Relaxed surfaces of Na2In2SiSe6 (Cc)

Miller indices refer to the conventional cell with roughly a = 12.9 Å, b = 7.8 Å, c = 12.8 Å, beta = 109.5°. A slab's termination, or an adsorbate's site, needn't be the most stable one. Unless it was free, the lattice is the bulk crystal's, which may come from another functional.

A (110) slab (8 In, 8 Na, 24 Se and 4 Si atoms), relaxed in r2SCAN+rVV10 with the first 16 atoms held:
44
Lattice="7.4925 0 0 3.4156 12.2735 0 0 0 27.8135" pbc="T T F"
In 4.443 10.595 11.505
In 6.968 1.994 11.787
Se 6.94 11.262 11.909
Si 3.214 1.218 12.198
Na 5.773 6.295 12.281
Se 3.089 5.646 12.899
In 9.386 7.932 12.884
Se 1.387 1.521 13.519
Se 4.929 2.075 13.454
Se 3.283 9.924 13.719
Se 7.052 8.097 14.095
Na 9.133 11.972 14.831
Na 2.672 3.715 14.945
Se 7.341 4.539 15.164
Si 7.311 6.69 15.886
Na 5.032 9.67 15.953
Se 9.279 9.081 7.253
Na 6.901 7.419 8.176
Se 2.868 5.744 8.413
Na 0.855 2.196 8.69
Si 2.584 7.948 8.978
Na 8.238 10.856 9.335
Se 4.642 8.472 9.919
Se 7.146 0.04 10.092
Se 3.331 2.284 10.172
Se 7.166 4.224 10.466
Se 8.391 8.175 10.528
In 2.252 4.662 10.696
Se 7.631 1.07 16.835
Se 7.301 11.139 16.85
Se 5.382 6.989 17.071
Se 9.113 7.281 17.11
Se 4.038 3.203 17.35
In 6.626 3.404 17.437
In 3.651 0.901 18.423
Se 3.739 10.109 18.542
In 8.656 10.106 18.832
Si 0.136 0.082 18.899
Na 2.649 5.053 18.915
In 7.143 6.882 19.028
Se 7.414 4.414 19.666
Se 5.668 0.316 20.104
Se 1.774 0.932 20.19
Se 7.493 8.758 20.64

A (010) slab (12 In, 12 Na, 36 Se and 6 Si atoms), relaxed in r2SCAN+rVV10 with the first 36 atoms held:
66
Lattice="12.6357 0 0 4.0506 12.0788 0 0 0 30.1582" pbc="T T F"
In 9.325 9.706 11.713
Na 4.416 1.948 12.588
Se 10.106 7.458 12.709
Si 10.161 2.977 12.857
Se 7.95 3.509 12.926
Se 10.244 11.814 12.854
Se 6.07 6.771 13.013
Se 10.363 0.731 13.118
Se 3.657 9.548 13.204
Se 14.537 5.775 13.277
Si 5.868 9.016 13.273
Se 1.763 1.419 13.421
Na 12.759 7.987 13.542
In 13.617 3.667 14.418
Na 8.488 5.921 14.472
In 4.114 6.043 14.591
Se 11.024 4.043 14.693
Se 5.036 3.624 15.07
Se 7.062 9.663 15.089
Se 13.049 10.083 15.465
In 2.089 0.003 15.568
In 15.643 9.706 15.74
Na 10.513 11.961 15.686
Na 10.734 1.948 16.616
Se 3.789 7.458 16.737
Si 3.843 2.977 16.885
Se 16.562 11.814 16.881
Se 1.632 3.509 16.954
Se 12.388 6.771 17.04
Se 4.045 0.731 17.146
Se 9.975 9.548 17.232
Se 8.219 5.775 17.305
Si 12.186 9.016 17.301
Se 8.081 1.419 17.449
Na 6.441 7.987 17.57
In 7.299 3.667 18.445
Se 13.259 9.88 7.309
Na 11.129 11.571 7.43
Se 8.337 5.78 9.048
Se 12.639 6.747 9.134
Si 12.364 9.02 9.096
Se 10.044 9.49 9.2
Se 7.557 1.369 9.499
Na 6.332 7.391 10.176
In 8.402 3.589 10.305
In 10.501 6.353 10.404
Se 11.084 3.618 10.874
Se 13.381 9.672 11.074
Se 6.696 10 11.372
In 12.458 12.023 11.495
Na 4.089 11.943 11.667
Na 2.064 5.903 18.491
In 10.433 5.984 18.663
Se 4.671 3.96 18.786
Se 11.356 3.633 19.084
Se 13.109 9.658 19.284
In 8.475 0.314 19.754
In 10.427 9.629 19.853
Na 4.307 1.352 19.983
Se 9.582 7.408 20.659
Se 10.613 0.708 21.025
Se 8.019 3.45 20.958
Si 10.338 2.981 21.062
Se 10.362 11.819 21.11
Na 9.104 5.532 22.729
Se 11.234 3.841 22.85

A (110) slab (8 In, 8 Na, 24 Se and 4 Si atoms), relaxed in r2SCAN+rVV10 with the first 17 atoms held:
44
Lattice="7.4925 0 0 3.4156 12.2735 0 0 0 27.971" pbc="T T F"
Se 3.089 5.646 11.83
In 9.386 7.932 11.815
Se 1.387 1.521 12.45
Se 4.929 2.075 12.384
Se 3.283 9.924 12.65
Se 7.052 8.097 13.026
Na 9.133 11.972 13.762
Na 2.672 3.715 13.876
Se 7.341 4.539 14.095
Si 7.311 6.69 14.817
Na 5.032 9.67 14.884
Se 7.575 1.035 15.79
Se 9.293 7.169 15.806
Se 7.344 11.073 15.763
Se 5.409 7.013 16.023
Se 3.967 3.122 16.343
In 6.54 3.4 16.31
Se 3.394 5.59 7.601
Na 8.194 11.181 8.536
Si 3.262 7.478 8.648
Se 7.27 0.092 8.962
Se 5.106 8.57 9.024
Se 3.263 2.105 9.098
Se 8.762 8.238 9.233
Se 7.13 4.294 9.478
In 2.181 4.409 9.698
In 4.398 10.707 10.482
In 6.973 2.021 10.667
Se 6.92 11.201 11.035
Si 3.227 1.189 11.154
Na 5.959 5.72 11.682
In 8.615 9.314 17.191
In 3.759 0.771 17.415
Se 3.634 10.071 17.389
Si 0.012 0.013 17.815
Na 2.867 5.379 17.911
Se 7.68 4.474 18.323
In 6.231 6.641 18.596
Se 5.705 0.413 19.162
Se 1.785 0.571 19.158
Se 7.648 8.656 19.424
Na 4.821 9.356 19.918
Se 4.21 6.552 20.04
Na 7.273 2.545 20.225

A (11-1) slab (16 In, 16 Na, 48 Se and 8 Si atoms), relaxed in r2SCAN+rVV10 with the first 38 atoms held:
88
Lattice="12.9329 0 0 -0.2936 14.9822 0 0 0 25.6639" pbc="T T F"
Si 6.138 4.4 10.715
Si 5.991 11.891 10.715
Si 12.808 0.433 11.043
Si 12.661 7.924 11.043
Se 7.555 2.712 11.347
Se 7.408 10.203 11.347
Se 10.594 0.359 11.537
Se 10.447 7.85 11.537
Se 4.087 4.049 11.62
Se 0.688 5.96 11.642
In 3.258 6.531 11.619
Se 3.94 11.54 11.62
Se 0.542 13.451 11.642
In 3.112 14.022 11.619
Se 7.044 6.245 11.689
Se 6.898 13.736 11.689
Na 9.685 5.012 11.776
Na 9.538 12.503 11.776
Se 0.738 2.351 11.909
Se 0.591 9.842 11.909
Na 6.247 1.897 13.755
Na 6.101 9.389 13.755
Se 3.952 0.211 13.861
Se 3.806 7.702 13.861
In 10.748 1.163 14.022
In 10.602 8.655 14.022
In 1.789 1.557 14.177
Se 10.477 3.731 14.194
In 1.643 9.048 14.177
Se 10.33 11.222 14.194
Na 0.005 5.136 14.507
Na -0.142 12.627 14.507
Se 8.477 0.084 14.8
Se 8.33 7.575 14.8
Se 2.51 3.906 15.128
Se 2.363 11.397 15.128
Se 12.796 0.324 15.371
Se 12.649 7.815 15.371
Se 1.52 4.241 7.449
Se 1.373 11.732 7.449
Na 3.834 5.792 7.572
Na 3.687 13.283 7.572
Se 7.948 0.575 7.817
Se 7.801 8.066 7.817
Se 6.224 4.328 8.424
Se 6.077 11.819 8.424
In 8.37 5.79 8.71
In 8.223 13.281 8.71
Se 0.057 0.656 8.765
Se -0.09 8.147 8.765
In 0.008 5.56 8.854
In -0.139 13.051 8.854
Na 10.25 1.733 9.027
Se 10.516 4.513 9.036
Na 10.103 9.224 9.027
Se 10.369 12.004 9.036
Se 4.038 0.388 9.464
Se 3.891 7.879 9.464
Na 2.399 2.688 9.607
Na 2.252 10.179 9.607
In 6.509 0.753 9.994
In 6.363 8.244 9.994
Se 6.478 3.899 15.637
Se 6.332 11.39 15.637
In 8.965 3.983 16.353
Na 4.49 5.98 16.371
In 8.818 11.474 16.353
Na 4.343 13.471 16.371
Si 8.61 0.234 17.093
Si 8.463 7.725 17.093
Se 2.877 1.058 17.225
Se 2.73 8.549 17.225
In 5.271 2.355 17.42
Si 2.177 3.27 17.381
In 5.124 9.846 17.42
Si 2.03 10.761 17.381
Se 9.706 5.985 17.835
Se 9.56 13.476 17.835
Se 9.681 2.037 17.922
Se 9.535 9.528 17.922
Se 6.498 0.132 17.958
Se 0.17 3.822 17.994
Se 6.351 7.623 17.958
Se 0.023 11.313 17.994
Na 12.466 1.062 18.163
Na 12.319 8.553 18.163
Se 3.873 4.197 18.627
Se 3.727 11.688 18.627
